Trigonal Ag3TaSSe3 from first principles

The starting structure is a guess, made by putting other elements into another crystal's structure, and relaxing or resizing it with learned potentials.

Method
Structure relaxed by HSE06 in the program VASP. Also run on that structure: MGGAC (VASP). Relaxed separately: r2SCAN (VASP) and the machine-learned potential PET-OMat-S.

Computing times, on virtual CPUs of a shared Intel Xeon server
Method | k-points | One run
HSE06 (VASP) | 3×3×3 | 5.3 min on 8 CPUs
r2SCAN (VASP) | 5×5×5 | 2.6 min on 1 CPU
MGGAC (VASP) | 5×5×5 | 3.3 min on 1 CPU
DD-RSH-CAM (VASP) | 3×3×3 | 4.3 min on 8 CPUs
PET-OMat-S | n/a | under 1 s on 1 CPU
One run is the wall time to compute the 8-atom cell from scratch, at fixed geometry with those k-points, plus any analysis of its bands, orbitals and charges, which differs between methods. One run of DD-RSH-CAM (VASP) leaves out the run for its permittivity. Semilocal runs correct the energies, forces and stresses of HSE06 (VASP) for a coarse k-mesh, and a single run's time leaves them out.

The formation energy's elemental references include the S8 molecule. MGGAC is a meta-GGA whose exchange comes from a model hole and depends on the kinetic energy density alone. The HSE06 k-mesh is coarse, which can put its gap about 0.05 eV off.

Properties
Band gap (eV): HSE06 gives 2.47, r2SCAN gives 1.87, MGGAC gives 2.11
Formation energy (eV/atom): HSE06 gives −0.569, r2SCAN gives −0.519, PET-OMat-S gives −0.469
Volume per atom (Å³): HSE06 gives 30.63, r2SCAN gives 29.55, PET-OMat-S gives 30.19
Bulk modulus (GPa): PET-OMat-S gives 21
Harmonic-mean electron mass (m_e): HSE06 gives 0.539, r2SCAN gives 0.532
Harmonic-mean hole mass (m_e): HSE06 gives 0.69, r2SCAN gives 0.69

In HSE06 the gap is indirect. The hybrid DD-RSH-CAM in the program VASP disagrees on the band gap, giving 3.21 eV. mBJ in the program VASP has no result, as it failed a test of convergence.

Stability
At 0 K, PBEsol in the program VASP finds no imaginary vibration at the zone centre.

Structure
The crystal is trigonal (R3m). Its primitive cell in POSCAR format:
Ag3TaSSe3
1.0
4.4771 0.0033 4.3748
0.207 -6.2562 0
4.4771 0.0033 -4.3748
S Se Ag Ta
1 3 3 1
Direct
0.96 0.96 0.96
0.3928 0.9336 0.3928
0.3928 0.3928 0.9336
0.9336 0.3928 0.3928
0.1662 0.668 0.1662
0.1662 0.1662 0.668
0.668 0.1662 0.1662
0.1675 0.1675 0.1675